Relaxed structures from a DFT study of an N dangling bond (backed by three Al) near the interface of Al2O3 on Al0.25Ga0.75N(0001)

They can include metastable forms and reference structures, such as a clean host or a free molecule. Learned potentials proposed many of the starting structures, and made any amorphous part.

A periodic cell (Al71Ga56H3N75O79, charge +1, net moment 2 μB), relaxed in r2SCAN:
284
Lattice="11.4785 0 0 -0.4415 11.47 0 -0.3357 -0.4538 23.5157" pbc="T T T"
N 3.493 0.895 0.018
N 2.528 4.003 0.122
N 10.936 4.793 0.101
N 7.835 5.492 0.074
N 0.794 10.095 0.057
N 0.36 1.683 0.198
N 8.723 2.398 0.174
N 4.698 6.295 0.21
N 6.917 8.578 0.188
N 3.941 9.332 0.248
N 1.724 7.082 0.271
N 10.03 7.849 0.318
N 9.113 10.924 0.335
N 6.535 0.141 0.539
N 5.603 3.17 0.458
Ga 2.177 2.181 0.74
Al 5.141 1.375 0.814
Ga 10.487 3.006 0.756
Ga 7.438 3.743 0.776
Ga 4.261 4.524 0.831
Ga 1.2 5.26 0.802
Ga 9.571 6.012 0.81
Ga 6.535 6.759 0.796
Al 3.469 7.584 0.847
Ga 0.343 8.356 0.849
Ga 2.553 10.618 0.759
Ga 10.954 11.339 0.812
Al 8.304 0.719 0.911
Ga 8.66 9.094 0.905
Al 5.658 9.793 0.877
N 5.156 1.376 2.735
N 2.149 2.169 2.708
N 10.514 2.97 2.708
N 7.41 3.729 2.744
N 6.516 6.792 2.746
N 3.388 7.56 2.733
N 2.543 10.668 2.72
N 8.246 0.683 2.789
N 4.301 4.497 2.768
N 1.23 5.302 2.753
N 9.606 6.014 2.763
N 0.386 8.306 2.788
N 8.719 9.088 2.819
N 5.651 9.873 2.767
N 10.945 11.371 2.752
Ga 5.635 3.194 3.35
Al 6.507 0.165 3.36
Al 3.418 0.922 3.369
Ga 0.358 1.695 3.366
Ga 8.748 2.469 3.39
Ga 2.526 3.974 3.368
Ga 10.943 4.748 3.389
Ga 7.835 5.516 3.389
Ga 4.745 6.299 3.378
Al 1.672 7.044 3.378
Ga 10.066 7.806 3.389
Ga 6.953 8.571 3.423
Ga 3.854 9.362 3.362
Ga 0.8 10.111 3.403
Ga 9.168 10.881 3.409
N 6.52 0.173 5.254
N 3.394 0.893 5.272
N 0.308 1.721 5.319
N 8.784 2.473 5.335
N 5.641 3.213 5.296
N 2.536 3.975 5.309
N 10.923 4.705 5.344
N 7.809 5.546 5.33
N 4.791 6.317 5.324
N 1.659 7.034 5.273
N 10.031 7.837 5.336
N 3.832 9.386 5.307
N 0.821 10.124 5.345
N 6.987 8.559 5.366
N 9.171 10.834 5.355
Ga 8.283 0.674 5.941
Ga 5.173 1.423 5.914
Ga 7.414 3.733 5.933
Ga 4.314 4.507 5.903
Ga 9.606 6.027 5.934
Al 6.527 6.807 5.926
Ga 3.419 7.581 5.927
Ga 0.343 8.325 5.944
Al 8.733 9.083 5.943
Ga 5.628 9.864 5.927
Al 2.544 10.628 5.939
Ga 11.387 -0.084 5.971
Ga 2.091 2.19 5.962
Al 10.505 2.958 5.963
Ga 1.216 5.257 5.962
N 4.268 4.496 7.838
N 6.532 6.808 7.807
N 8.752 9.098 7.834
N 2.564 10.605 7.833
N -0.06 -0.051 7.924
N 8.285 0.705 7.894
N 5.159 1.444 7.86
N 2.056 2.228 7.932
N 10.5 2.905 7.868
N 7.44 3.7 7.88
N 1.25 5.227 7.932
N 9.618 6.013 7.871
N 3.428 7.624 7.873
N 0.346 8.316 7.889
N 5.582 9.873 7.87
Ga 5.628 3.235 8.443
Ga 4.755 6.302 8.419
Ga 6.502 0.191 8.509
Ga 3.395 0.921 8.516
Al 8.75 2.447 8.471
Al 2.571 3.971 8.485
Ga 10.907 4.721 8.514
Ga 7.84 5.526 8.475
Ga 1.676 7.055 8.514
Ga 10.057 7.795 8.514
Ga 6.962 8.618 8.451
Al 3.853 9.377 8.478
Ga 0.804 10.095 8.543
Ga 9.194 10.883 8.51
Al 0.33 1.687 8.551
N 4.764 6.284 10.333
N 8.779 2.467 10.353
N 5.606 3.272 10.377
N 2.653 3.982 10.393
N 7.812 5.54 10.42
N 6.937 8.698 10.382
N 3.853 9.415 10.371
N 6.461 0.205 10.469
N 3.368 0.891 10.484
N 0.303 1.682 10.497
N 10.878 4.7 10.483
N 1.69 7.032 10.485
N 10.061 7.765 10.457
N 0.845 10.049 10.505
N 9.212 10.886 10.454
Ga 7.409 3.718 10.912
Ga 1.237 5.204 10.893
Ga 5.125 1.514 11.025
Al 10.461 2.932 11.044
Al 4.385 4.567 10.979
Ga 6.5 6.864 10.961
Ga 3.492 7.599 10.978
Ga 8.745 9.11 11.006
Al 5.593 9.907 10.992
Ga 8.279 0.685 11.071
Ga 2.084 2.23 11.062
Ga 0.338 8.262 11.147
Al 2.549 10.599 11.109
Ga -0.064 -0.182 11.19
Ga 9.542 6.015 11.169
H 8.309 0.695 12.605
O 7.35 3.376 12.747
O 4.76 4.778 12.731
O 1.174 4.998 12.725
O 6.586 7.337 12.729
O 5.33 9.9 12.73
O 4.742 2.029 12.844
O 3.861 7.473 12.783
O 9.056 8.964 12.829
O 10.418 2.982 12.87
O 2.581 10.778 12.901
O 1.869 2.426 12.986
O 9.011 6.123 12.999
O 0.235 7.888 13.048
O -0.255 10.73 12.997
Al 5.699 3.402 13.601
Al 8.141 7.648 13.554
Al 8.776 2.856 13.734
Al 0.524 3.568 13.662
Al 5.308 8.289 13.693
Al 3.986 6.021 13.802
Al 0.845 6.388 13.778
Al 4.158 10.734 13.82
Al 3.323 2.174 13.968
Al 10.563 9.188 13.95
Al 1.136 11.157 14.18
O 8.692 1.296 14.625
O -0.353 5.377 14.605
O 2.403 6.18 14.664
O 5.556 0.395 14.801
O 4.128 3.58 14.798
Al 9.349 5.723 14.77
O 6.956 8.57 14.754
O 5.095 6.771 14.923
O 4.226 9.308 14.863
O 3.104 0.687 14.971
O 9.043 3.965 15.04
O 9.619 7.616 14.987
O 0.431 0.807 15.064
O 6.679 2.925 15.073
O 0.75 9.662 15.133
O 9.468 10.195 15.125
Al 10.158 0.445 15.258
Al 7.044 1.103 15.424
O 0.846 3.363 15.403
O 7.547 5.881 15.474
Al 7.99 9.553 15.843
Al 6.506 7.238 15.998
Al 7.518 4.165 16.128
Al 4.518 0.749 16.314
Al -0.124 4.753 16.33
Al 2.343 6.365 16.427
O 7.265 11.027 16.412
Al 0.519 1.94 16.531
Al 4.343 3.89 16.531
Al 4.017 9.04 16.55
O 10.291 1.28 16.791
O 9.741 5.707 16.827
O 2.502 8.113 16.757
Al 0.983 9.139 16.785
O 0.737 6.134 16.914
Al 9.649 7.492 16.894
O 6.134 1.355 17.027
O 3.79 2.279 17.029
O 7.984 8.174 16.978
O 5.929 4.507 17.116
O 5.309 7.97 17.215
O 3.261 5.115 17.285
O 10.803 8.795 17.318
O 3.933 10.678 17.292
O -0.225 3.416 17.552
O 8.462 3.722 17.654
Al 7.146 0.305 17.924
O 1.507 1.321 17.975
Al 9.586 2.4 17.95
O 1.565 9.834 18.38
Al 9.066 5.27 18.548
Al 3.096 2.191 18.625
O 8.449 1.142 18.671
Al 5.894 4.645 18.896
O 9.714 7.133 18.88
Al 5.06 7.62 18.935
Al 10.247 9.209 18.993
Al 1.491 -0.083 19.131
O 5.877 10.74 19.094
O 2.086 3.585 19.19
Al 2.921 5.225 19.213
O 8.652 10.046 19.213
Al 4.059 10.597 19.205
O -0.656 10.932 19.214
O 4.799 3.26 19.325
Al 0.25 3.38 19.338
O 4.649 5.95 19.274
O 3.732 8.752 19.267
O 1.682 6.567 19.369
O 3.388 0.591 19.473
O 10.545 2.067 19.481
O 10.614 4.845 19.513
Al 1.939 8.374 19.527
Al 9.812 0.405 19.571
O 7.491 5.141 19.557
Al -0.189 6.585 19.696
Al 7.077 9.637 19.741
O 6.483 8.035 19.808
O 0.113 8.442 19.96
O 1.591 -0.309 21.033
Al 5.183 2.904 21.015
O 3.046 5.035 21.143
O 0.55 3.533 21.218
O 3.968 10.547 21.175
O 9.231 0.542 21.296
O 2.041 8.605 21.347
O 6.601 2.015 21.361
O 3.523 2.266 21.48
O 8.889 3.752 21.464
O 5.743 4.626 21.453
Al 7.55 5.034 21.512
O 10.802 6.29 21.46
O 7.208 9.68 21.513
Al 3.214 0.405 21.552
O 7.991 6.826 21.605
O 4.808 7.55 21.599
O 9.995 9.205 21.612
Al 0.465 9.531 21.625
Al 10.567 4.462 21.695
Al 8.275 2.036 21.801
Al 2.247 3.569 21.757
Al 6.609 7.993 21.754
Al 4.448 5.809 21.859
Al 3.667 8.936 21.894
Al 9.606 7.46 22.005
Al 8.718 10.402 22.033
H 0.023 1.208 22.692
H 1.349 6.655 22.766

A periodic cell (Al71Ga56H3N75O79, charge +1, net moment 2 μB), relaxed in HSE06:
284
Lattice="11.4785 0 0 -0.4415 11.47 0 -0.3357 -0.4538 23.5157" pbc="T T T"
N 3.492 0.896 0.019
N 2.529 4.002 0.12
N 10.937 4.791 0.107
N 7.834 5.491 0.081
N 0.794 10.095 0.062
N 0.36 1.683 0.208
N 8.723 2.398 0.179
N 4.697 6.295 0.213
N 6.916 8.578 0.192
N 3.939 9.333 0.248
N 1.724 7.083 0.279
N 10.03 7.849 0.32
N 9.113 10.925 0.334
N 6.533 0.141 0.542
N 5.6 3.168 0.475
Ga 2.177 2.182 0.744
Al 5.134 1.371 0.824
Ga 10.488 3.005 0.762
Ga 7.442 3.743 0.783
Ga 4.253 4.529 0.838
Ga 1.201 5.26 0.804
Ga 9.571 6.012 0.811
Ga 6.534 6.76 0.798
Ga 2.553 10.619 0.761
Ga 10.954 11.339 0.816
Al 8.307 0.719 0.916
Al 3.469 7.586 0.851
Ga 0.343 8.356 0.852
Ga 8.659 9.095 0.906
Al 5.656 9.788 0.881
N 5.154 1.377 2.739
N 2.149 2.17 2.711
N 10.513 2.97 2.713
N 7.409 3.729 2.748
N 6.515 6.793 2.748
N 3.389 7.562 2.736
N 2.542 10.669 2.721
N 8.246 0.683 2.791
N 4.3 4.499 2.772
N 1.23 5.301 2.756
N 9.606 6.015 2.764
N 0.385 8.307 2.792
N 8.718 9.088 2.82
N 5.65 9.873 2.768
N 10.944 11.371 2.756
Al 6.506 0.165 3.363
Al 3.417 0.922 3.373
Ga 0.358 1.695 3.368
Ga 8.747 2.47 3.393
Ga 5.634 3.195 3.353
Ga 2.527 3.975 3.373
Ga 10.941 4.749 3.391
Ga 7.833 5.517 3.39
Ga 4.745 6.3 3.381
Al 1.671 7.045 3.38
Ga 10.064 7.807 3.391
Ga 6.953 8.571 3.424
Ga 3.852 9.365 3.364
Ga 0.801 10.112 3.405
Ga 9.166 10.88 3.412
N 6.52 0.174 5.256
N 3.393 0.895 5.276
N 0.308 1.721 5.32
N 8.782 2.474 5.337
N 5.64 3.214 5.298
N 2.535 3.976 5.313
N 10.922 4.707 5.346
N 7.808 5.548 5.331
N 4.789 6.318 5.326
N 1.659 7.035 5.276
N 10.031 7.837 5.338
N 3.832 9.387 5.308
N 0.82 10.126 5.347
N 6.986 8.56 5.367
N 9.171 10.835 5.357
Ga 8.284 0.675 5.942
Ga 5.172 1.424 5.913
Ga 7.413 3.734 5.934
Ga 4.313 4.508 5.905
Ga 9.604 6.028 5.936
Al 6.526 6.808 5.928
Ga 3.419 7.583 5.928
Ga 0.343 8.327 5.944
Al 8.732 9.084 5.944
Ga 5.627 9.865 5.927
Al 2.543 10.629 5.939
Ga 11.386 -0.082 5.973
Ga 2.088 2.192 5.964
Al 10.504 2.959 5.962
Ga 1.216 5.257 5.963
N 4.267 4.498 7.84
N 6.53 6.81 7.808
N 8.751 9.101 7.835
N 2.563 10.607 7.833
N -0.06 -0.049 7.926
N 8.284 0.706 7.893
N 5.158 1.446 7.859
N 2.055 2.23 7.933
N 10.5 2.908 7.867
N 7.437 3.703 7.879
N 1.249 5.229 7.932
N 9.618 6.015 7.872
N 3.427 7.624 7.874
N 0.346 8.317 7.889
N 5.582 9.876 7.869
Ga 5.625 3.237 8.443
Ga 4.754 6.303 8.419
Ga 6.96 8.62 8.447
Ga 6.5 0.192 8.508
Ga 3.394 0.922 8.514
Al 8.749 2.45 8.465
Al 2.569 3.973 8.486
Ga 10.906 4.722 8.513
Ga 7.84 5.527 8.474
Ga 1.675 7.056 8.514
Ga 10.057 7.797 8.511
Al 3.854 9.379 8.474
Ga 0.805 10.096 8.542
Ga 9.193 10.887 8.509
Al 0.328 1.69 8.551
N 8.777 2.474 10.345
N 4.765 6.285 10.335
N 5.604 3.274 10.376
N 2.65 3.984 10.394
N 7.81 5.543 10.419
N 6.937 8.701 10.378
N 3.851 9.416 10.367
N 6.462 0.208 10.466
N 3.367 0.894 10.48
N 0.302 1.684 10.498
N 10.876 4.704 10.48
N 1.69 7.032 10.485
N 10.061 7.768 10.455
N 0.845 10.048 10.503
N 9.213 10.888 10.453
Ga 7.406 3.722 10.91
Ga 1.234 5.204 10.893
Ga 5.125 1.515 11.02
Al 10.459 2.937 11.038
Al 4.384 4.567 10.979
Ga 6.5 6.87 10.96
Ga 3.492 7.601 10.973
Ga 8.745 9.112 11.003
Al 5.591 9.91 10.987
Ga 8.281 0.693 11.059
Ga 2.084 2.232 11.06
Ga 0.338 8.261 11.146
Al 2.549 10.602 11.104
Ga -0.062 -0.181 11.187
Ga 9.538 6.019 11.165
H 8.319 0.73 12.598
O 7.344 3.378 12.742
O 4.749 4.773 12.739
O 1.159 4.994 12.725
O 6.591 7.351 12.725
O 5.322 9.908 12.725
O 4.746 2.023 12.837
O 3.869 7.48 12.776
O 9.062 8.965 12.825
O 10.413 2.983 12.865
O 2.579 10.781 12.896
O 1.876 2.427 12.986
O 9.01 6.132 12.997
O 0.238 7.884 13.047
O -0.25 10.73 12.995
Al 5.696 3.393 13.602
Al 8.146 7.654 13.552
Al 8.767 2.857 13.733
Al 0.52 3.559 13.655
Al 5.312 8.299 13.688
Al 3.995 6.037 13.794
Al 0.844 6.384 13.778
Al 4.151 10.739 13.821
Al 10.567 9.19 13.946
Al 3.332 2.159 13.963
Al 1.135 11.148 14.181
O 8.698 1.294 14.621
O -0.358 5.389 14.608
O 2.41 6.176 14.654
O 6.961 8.575 14.749
O 5.56 0.396 14.798
O 4.144 3.547 14.806
Al 9.345 5.729 14.766
O 5.1 6.784 14.915
O 4.231 9.314 14.861
O 3.115 0.671 14.962
O 9.041 3.972 15.032
O 9.61 7.621 14.987
O 0.438 0.801 15.07
O 6.696 2.921 15.067
O 0.747 9.655 15.133
O 9.476 10.198 15.118
Al 10.163 0.446 15.255
Al 7.051 1.098 15.418
O 0.821 3.359 15.396
O 7.547 5.884 15.484
Al 8.002 9.55 15.834
Al 6.51 7.248 15.99
Al 7.525 4.166 16.126
Al 4.528 0.74 16.312
Al -0.13 4.752 16.325
Al 2.348 6.353 16.42
O 7.276 11.024 16.402
Al 0.514 1.94 16.532
Al 4.352 3.87 16.537
Al 4.018 9.034 16.545
O 2.504 8.104 16.747
O 10.294 1.285 16.784
O 9.742 5.707 16.829
Al 0.981 9.123 16.781
O 0.746 6.124 16.904
Al 9.643 7.489 16.894
O 6.142 1.343 17.019
O 3.793 2.262 17.036
O 7.985 8.18 16.974
O 5.933 4.493 17.117
O 5.309 7.968 17.213
O 3.266 5.103 17.28
O 10.802 8.786 17.32
O 3.936 10.671 17.291
O -0.221 3.416 17.554
O 8.47 3.722 17.652
Al 7.155 0.294 17.913
Al 9.59 2.397 17.948
O 1.501 1.318 17.98
O 1.559 9.823 18.376
Al 9.07 5.265 18.548
Al 3.083 2.181 18.622
O 8.456 1.131 18.661
Al 5.895 4.649 18.893
O 9.715 7.127 18.879
Al 5.058 7.623 18.933
Al 10.251 9.207 18.993
Al 1.492 -0.093 19.129
O 5.881 10.736 19.088
O 2.087 3.579 19.196
Al 2.925 5.219 19.21
O 8.657 10.04 19.228
Al 4.059 10.592 19.2
O -0.657 10.93 19.216
O 4.799 3.27 19.323
Al 0.248 3.38 19.339
O 4.649 5.953 19.267
O 3.729 8.751 19.267
O 1.679 6.563 19.368
O 3.382 0.582 19.47
O 10.542 2.066 19.479
O 10.615 4.843 19.514
Al 1.935 8.37 19.529
Al 9.812 0.404 19.572
O 7.493 5.135 19.557
Al -0.193 6.581 19.697
Al 7.078 9.639 19.748
O 6.474 8.042 19.815
O 0.11 8.437 19.964
O 1.592 -0.316 21.032
Al 5.183 2.912 21.007
O 3.052 5.031 21.14
O 0.55 3.536 21.218
O 3.965 10.544 21.171
O 9.224 0.543 21.296
O 2.039 8.602 21.346
O 6.601 2.034 21.368
Al 3.213 0.401 21.548
O 3.526 2.263 21.476
O 8.889 3.754 21.473
O 5.742 4.632 21.455
Al 7.549 5.032 21.515
O 10.793 6.287 21.459
O 7.21 9.677 21.518
O 7.987 6.826 21.609
O 4.806 7.551 21.605
O 9.998 9.204 21.62
Al 0.466 9.53 21.628
Al 10.567 4.461 21.699
Al 8.271 2.04 21.807
Al 2.25 3.568 21.751
Al 6.606 7.993 21.757
Al 4.448 5.81 21.861
Al 3.664 8.936 21.891
Al 9.602 7.46 22.007
Al 8.72 10.401 22.031
H 0.022 1.209 22.704
H 1.353 6.658 22.776

A periodic cell (Al71Ga56H3N75O79, net moment 1 μB), relaxed in HSE06:
284
Lattice="11.4785 0 0 -0.4415 11.47 0 -0.3357 -0.4538 23.5157" pbc="T T T"
N 3.483 0.887 0.013
N 5.572 3.184 0.041
N 2.526 4 0.12
N 10.948 4.796 0.119
N 7.839 5.492 0.073
N 0.801 10.091 0.067
N 0.352 1.683 0.205
N 8.723 2.4 0.155
N 4.706 6.292 0.208
N 6.918 8.588 0.192
N 1.73 7.082 0.284
N 10.036 7.845 0.329
N 3.941 9.327 0.255
N 9.116 10.922 0.331
N 6.526 0.164 0.52
Al 5.154 1.474 0.719
Ga 2.177 2.181 0.724
Ga 7.345 3.716 0.688
Ga 10.475 3.01 0.753
Ga 4.315 4.467 0.767
Ga 1.218 5.255 0.806
Ga 9.567 6.001 0.809
Ga 6.535 6.758 0.782
Al 3.48 7.572 0.849
Ga 2.565 10.625 0.76
Ga 10.957 11.339 0.81
Al 8.306 0.726 0.893
Ga 0.351 8.353 0.854
Ga 8.662 9.094 0.902
Al 5.655 9.808 0.871
N 5.162 1.398 2.677
N 2.148 2.169 2.701
N 10.512 2.971 2.708
N 7.394 3.724 2.69
N 4.31 4.49 2.728
N 6.518 6.795 2.739
N 3.392 7.559 2.737
N 2.547 10.667 2.723
N 8.249 0.684 2.775
N 1.235 5.301 2.76
N 9.607 6.013 2.766
N 0.388 8.307 2.796
N 8.721 9.089 2.819
N 5.653 9.878 2.761
N 10.946 11.37 2.753
Al 6.5 0.18 3.327
Al 3.434 0.929 3.338
Ga 5.635 3.197 3.321
Ga 2.545 3.975 3.345
Ga 0.36 1.698 3.355
Ga 8.733 2.48 3.359
Ga 10.946 4.747 3.381
Ga 7.828 5.501 3.358
Ga 4.747 6.283 3.353
Al 1.677 7.043 3.376
Ga 10.065 7.804 3.384
Ga 6.952 8.572 3.411
Ga 3.858 9.363 3.353
Ga 0.805 10.114 3.399
Ga 9.165 10.885 3.399
N 6.519 0.177 5.235
N 3.401 0.896 5.256
N 0.31 1.721 5.314
N 8.781 2.477 5.317
N 5.642 3.213 5.28
N 2.541 3.975 5.298
N 10.925 4.705 5.342
N 7.809 5.543 5.313
N 4.792 6.313 5.312
N 1.663 7.034 5.276
N 10.033 7.836 5.335
N 3.836 9.385 5.303
N 0.823 10.126 5.345
N 6.987 8.56 5.36
N 9.172 10.836 5.35
Ga 8.283 0.679 5.922
Ga 5.175 1.427 5.897
Ga 2.095 2.192 5.945
Al 10.503 2.957 5.948
Ga 7.412 3.733 5.918
Ga 4.317 4.505 5.891
Ga 9.602 6.024 5.922
Al 6.528 6.803 5.911
Ga 3.427 7.58 5.917
Ga 0.346 8.326 5.937
Al 8.734 9.083 5.933
Ga 5.63 9.868 5.911
Al 2.549 10.631 5.926
Ga 11.388 -0.082 5.964
Ga 1.221 5.252 5.95
N 5.16 1.445 7.85
N 4.27 4.495 7.832
N 6.533 6.806 7.799
N 8.754 9.098 7.829
N 2.567 10.607 7.826
N -0.056 -0.051 7.921
N 8.285 0.705 7.883
N 2.059 2.227 7.923
N 10.5 2.905 7.859
N 7.437 3.7 7.871
N 1.252 5.226 7.927
N 9.618 6.011 7.864
N 3.433 7.622 7.869
N 0.349 8.315 7.886
N 5.586 9.876 7.86
Ga 5.627 3.234 8.438
Ga 4.758 6.298 8.414
Ga 6.961 8.618 8.437
Ga 6.501 0.192 8.5
Ga 3.397 0.922 8.509
Al 0.331 1.689 8.543
Al 8.749 2.449 8.458
Al 2.573 3.97 8.479
Ga 10.908 4.718 8.505
Ga 7.842 5.523 8.467
Ga 1.68 7.053 8.507
Ga 10.059 7.793 8.505
Al 3.858 9.379 8.467
Ga 0.81 10.094 8.536
Ga 9.195 10.886 8.499
N 8.778 2.471 10.342
N 4.771 6.279 10.334
N 5.604 3.27 10.374
N 2.653 3.981 10.39
N 7.812 5.537 10.416
N 6.94 8.699 10.372
N 3.856 9.415 10.364
N 9.217 10.884 10.447
N 6.462 0.207 10.462
N 3.369 0.892 10.479
N 0.305 1.682 10.495
N 10.877 4.699 10.476
N 1.695 7.029 10.481
N 10.063 7.76 10.452
N 0.852 10.044 10.502
Ga 7.405 3.716 10.916
Ga 1.235 5.2 10.89
Ga 5.125 1.514 11.026
Al 10.459 2.933 11.041
Al 4.385 4.561 10.985
Ga 6.505 6.867 10.958
Ga 3.498 7.598 10.97
Ga 8.749 9.108 10.999
Al 5.595 9.909 10.986
Ga 8.283 0.689 11.054
Ga 2.086 2.231 11.065
Ga 0.342 8.255 11.145
Al 2.555 10.601 11.109
Ga -0.057 -0.184 11.182
Ga 9.539 6.011 11.171
H 8.321 0.717 12.594
O 7.337 3.366 12.748
O 1.157 4.99 12.72
O 6.608 7.351 12.722
O 5.334 9.908 12.727
O 4.74 2.021 12.845
O 4.739 4.761 12.751
O 3.884 7.481 12.771
O 9.077 8.959 12.821
O 10.407 2.977 12.867
O 2.594 10.786 12.906
O 1.88 2.428 12.989
O 9.007 6.113 13.006
O 0.24 7.873 13.047
O -0.237 10.727 12.989
Al 5.694 3.382 13.627
Al 8.166 7.648 13.556
Al 8.757 2.849 13.748
Al 0.513 3.562 13.666
Al 5.33 8.295 13.693
Al 4 6.041 13.796
Al 0.839 6.371 13.786
Al 4.167 10.735 13.834
Al 10.582 9.193 13.945
Al 3.329 2.159 13.983
Al 1.143 11.151 14.189
O 8.697 1.278 14.621
O -0.363 5.356 14.597
O 2.416 6.169 14.646
O 5.551 0.399 14.815
O 4.157 3.524 14.846
Al 9.335 5.705 14.794
O 6.975 8.562 14.751
O 5.112 6.78 14.911
O 4.252 9.306 14.866
O 3.108 0.682 14.991
O 9.028 3.955 15.049
O 9.599 7.601 14.987
O 0.447 0.798 15.067
O 6.7 2.91 15.082
O 0.75 9.646 15.123
O 9.485 10.195 15.113
Al 10.174 0.446 15.259
Al 7.053 1.083 15.434
O 0.844 3.351 15.399
O 7.527 5.852 15.533
Al 8.016 9.541 15.837
Al 6.517 7.24 16.005
Al 7.506 4.138 16.181
Al -0.116 4.741 16.328
Al 4.522 0.75 16.354
Al 2.362 6.347 16.418
O 7.28 11.008 16.404
Al 0.553 1.931 16.557
Al 4.357 3.856 16.588
Al 4.033 9.028 16.556
O 2.518 8.099 16.727
O 10.315 1.287 16.778
O 9.751 5.69 16.818
Al 0.991 9.105 16.772
O 0.747 6.14 16.865
Al 9.648 7.47 16.908
O 6.159 1.331 17.033
O 7.991 8.173 16.977
O 3.822 2.261 17.134
O 5.934 4.413 17.231
O 5.314 7.945 17.221
O 3.273 5.11 17.287
O 10.807 8.775 17.302
O 3.955 10.659 17.298
O -0.203 3.413 17.553
O 8.495 3.704 17.666
Al 7.169 0.281 17.927
O 1.511 1.329 17.999
Al 9.614 2.385 17.952
O 1.563 9.803 18.361
O 8.491 1.101 18.645
Al 9.081 5.244 18.559
Al 3.259 2.235 18.809
O 9.725 7.112 18.861
Al 5.065 7.587 18.943
Al 10.277 9.211 18.975
Al 1.519 -0.086 19.1
Al 5.886 4.548 19.051
O 5.9 10.708 19.088
O 2.102 3.593 19.217
Al 2.925 5.221 19.244
O 8.68 10.018 19.227
Al 4.081 10.57 19.217
O -0.636 10.925 19.18
Al 0.274 3.365 19.337
O 4.646 5.924 19.3
O 3.737 8.731 19.261
O 1.681 6.564 19.358
O 3.393 0.527 19.469
O 10.553 2.064 19.482
O 4.777 3.201 19.529
O 10.641 4.843 19.5
Al 1.94 8.367 19.527
Al 9.843 0.392 19.568
O 7.526 5.118 19.575
Al -0.188 6.575 19.695
Al 7.102 9.611 19.74
O 6.485 8.02 19.814
O 0.113 8.429 19.957
O 1.577 -0.347 21.018
O 6.714 2.033 21.215
O 0.541 3.529 21.221
O 3.039 5.04 21.175
O 3.967 10.527 21.184
O 9.283 0.528 21.293
O 2.041 8.585 21.347
O 3.4 2.203 21.429
Al 5.216 2.862 21.413
O 5.783 4.686 21.425
Al 3.178 0.374 21.543
O 8.931 3.768 21.482
Al 7.581 5.041 21.513
O 10.806 6.288 21.459
O 7.23 9.669 21.508
O 8.008 6.839 21.61
O 4.814 7.559 21.604
O 10.017 9.197 21.63
Al 0.469 9.517 21.629
Al 2.234 3.555 21.749
Al 10.586 4.467 21.714
Al 8.324 2.039 21.774
Al 6.615 7.991 21.759
Al 4.459 5.815 21.855
Al 3.664 8.925 21.902
Al 9.618 7.459 22.017
Al 8.737 10.395 22.027
H 0.01 1.207 22.701
H 1.364 6.652 22.781
